Relaxed structures: RuB

The amount of N in RuB was varied, by putting it in place of one B atom in cells of 36, 16 and 8 atoms. In each cell the atoms and the lattice relaxed.

RuB (P-6m2), relaxed in BEEF-vdW (VASP):
{"group": "P-6m2", "cell": {"a": 2.873, "c": 2.864}, "sites": [["B", "1f", "2/3", "1/3", 0.5], ["Ru", "1a", 0, 0, 0]]}

RuB (P-6m2), relaxed in WC (Quantum ESPRESSO):
{"group": "P-6m2", "cell": {"a": 2.847, "c": 2.841}, "sites": [["B", "1f", "2/3", "1/3", 0.5], ["Ru", "1a", 0, 0, 0]]}

N substituting for B in RuB (P-6m2), 5.56% N, relaxed in r2SCAN (VASP):
{"group": "R3m", "cell": {"a": 8.612, "c": 16.934}, "sites": [["B", "3a", 0, 0, 0.0272], ["B", "3a", 0, 0, 0.3621], ["B", "3a", 0, 0, 0.5272], ["B", "3a", 0, 0, 0.694], ["B", "3a", 0, 0, 0.8615], ["B", "18c", 0.0005, 0.3335, 0.6944], ["B", "18c", 0.0012, 0.3373, 0.1944], ["N", "3a", 0, 0, 0.1947], ["Ru", "9b", 0.2195, 0.1098, 0.1123], ["Ru", "9b", 0.2197, 0.1099, 0.2767], ["Ru", "9b", 0.2219, 0.1109, 0.7777], ["Ru", "9b", 0.222, 0.444, 0.1107], ["Ru", "9b", 0.2222, 0.1111, 0.945], ["Ru", "9b", 0.2222, 0.1111, 0.6109]]}

N substituting for B in RuB (P-6m2), 5.56% N, relaxed in PBEsol (VASP):
{"group": "R3m", "cell": {"a": 8.554, "c": 16.888}, "sites": [["B", "3a", 0, 0, 0.0273], ["B", "3a", 0, 0, 0.362], ["B", "3a", 0, 0, 0.5273], ["B", "3a", 0, 0, 0.6941], ["B", "3a", 0, 0, 0.8615], ["B", "18c", 0.0004, 0.3336, 0.6944], ["B", "18c", 0.0012, 0.3373, 0.1944], ["N", "3a", 0, 0, 0.1947], ["Ru", "9b", 0.2193, 0.1096, 0.1124], ["Ru", "9b", 0.2194, 0.1097, 0.2766], ["Ru", "9b", 0.2218, 0.1109, 0.7777], ["Ru", "9b", 0.222, 0.4441, 0.1107], ["Ru", "9b", 0.2221, 0.111, 0.945], ["Ru", "9b", 0.2222, 0.1111, 0.611]]}

N substituting for B in RuB (P-6m2), 5.56% N, relaxed in BEEF-vdW (VASP):
{"group": "R3m", "cell": {"a": 8.653, "c": 17.038}, "sites": [["B", "3a", 0, 0, 0.0273], ["B", "3a", 0, 0, 0.3621], ["B", "3a", 0, 0, 0.5272], ["B", "3a", 0, 0, 0.694], ["B", "3a", 0, 0, 0.8615], ["B", "18c", 0.0004, 0.3335, 0.6944], ["B", "18c", 0.0012, 0.3376, 0.1944], ["N", "3a", 0, 0, 0.1947], ["Ru", "9b", 0.2197, 0.1098, 0.1123], ["Ru", "9b", 0.2198, 0.1099, 0.2768], ["Ru", "9b", 0.2218, 0.1109, 0.7777], ["Ru", "9b", 0.222, 0.444, 0.1107], ["Ru", "9b", 0.2221, 0.1111, 0.945], ["Ru", "9b", 0.2222, 0.1111, 0.6109]]}

N substituting for B in RuB (P-6m2), 12.5% N, relaxed in r2SCAN (VASP):
{"group": "P-6m2", "cell": {"a": 5.763, "c": 5.597}, "sites": [["B", "1a", 0, 0, 0], ["B", "3j", 0.0051, 0.5026, 0], ["B", "3k", 0.503, 0.0061, 0.5], ["N", "1b", 0, 0, 0.5], ["Ru", "2i", "2/3", "1/3", 0.2492], ["Ru", "6n", 0.165, 0.33, 0.2523]]}

N substituting for B in RuB (P-6m2), 12.5% N, relaxed in PBEsol (VASP):
{"group": "P-6m2", "cell": {"a": 5.722, "c": 5.583}, "sites": [["B", "1e", "2/3", "1/3", 0], ["B", "3j", 0.1641, 0.3282, 0], ["B", "3k", 0.1697, 0.3393, 0.5], ["N", "1f", "2/3", "1/3", 0.5], ["Ru", "2h", "1/3", "2/3", 0.249], ["Ru", "6n", 0.3368, 0.1684, 0.2527]]}

N substituting for B in RuB (P-6m2), 12.5% N, relaxed in BEEF-vdW (VASP):
{"group": "P-6m2", "cell": {"a": 5.791, "c": 5.635}, "sites": [["B", "1c", "1/3", "2/3", 0], ["B", "3j", 0.3388, 0.1694, 0], ["B", "3k", 0.3272, 0.1636, 0.5], ["N", "1d", "1/3", "2/3", 0.5], ["Ru", "2g", 0, 0, 0.249], ["Ru", "6n", 0.003, 0.5015, 0.2522]]}

N substituting for B in RuB (P-6m2), 25% N, relaxed in r2SCAN (VASP):
8
Lattice="-1.4476 2.5073 2.7769 1.4476 -2.5073 2.7769 4.3309 2.5004 -2.7769" pbc="T T T"
B 2.918 1.623 -1.388
Ru 0.017 0.01 0
Ru 2.879 -0.009 0.015
N 1.397 -0.865 1.388
B 0.026 1.686 1.388
B 2.865 1.716 1.388
Ru 0.017 0.01 2.777
Ru 2.879 -0.009 2.762

N substituting for B in RuB (P-6m2), 25% N, relaxed in PBEsol (VASP):
8
Lattice="-1.4374 2.4897 2.7692 1.4374 -2.4897 2.7692 4.2977 2.4813 -2.7692" pbc="T T T"
B 2.896 1.611 -1.385
Ru 0.017 0.01 0
Ru 2.856 -0.011 0.019
N 1.391 -0.857 1.385
B 0.022 1.673 1.385
B 2.843 1.702 1.385
Ru 0.017 0.01 2.769
Ru 2.856 -0.011 2.75

N substituting for B in RuB (P-6m2), 25% N, relaxed in BEEF-vdW (VASP):
8
Lattice="-1.4549 2.5199 2.7971 1.4549 -2.5199 2.7971 4.3534 2.5135 -2.7971" pbc="T T T"
B 2.934 1.631 -1.399
Ru 0.015 0.009 0
Ru 2.895 -0.009 0.015
N 1.404 -0.869 1.399
B 0.025 1.695 1.399
B 2.879 1.726 1.399
Ru 0.015 0.009 2.797
Ru 2.895 -0.009 2.782

N substituting for B in RuB (P-6m2), 25% N, relaxed in WC (Quantum ESPRESSO):
8
Lattice="-1.441 2.4959 2.7712 1.441 -2.4959 2.7712 4.3056 2.4858 -2.7712" pbc="T T T"
B 2.9 1.615 -1.386
Ru 0.017 0.01 0
Ru 2.862 -0.011 0.018
N 1.394 -0.859 1.386
B 0.022 1.677 1.386
B 2.848 1.705 1.386
Ru 0.017 0.01 2.771
Ru 2.862 -0.011 2.754
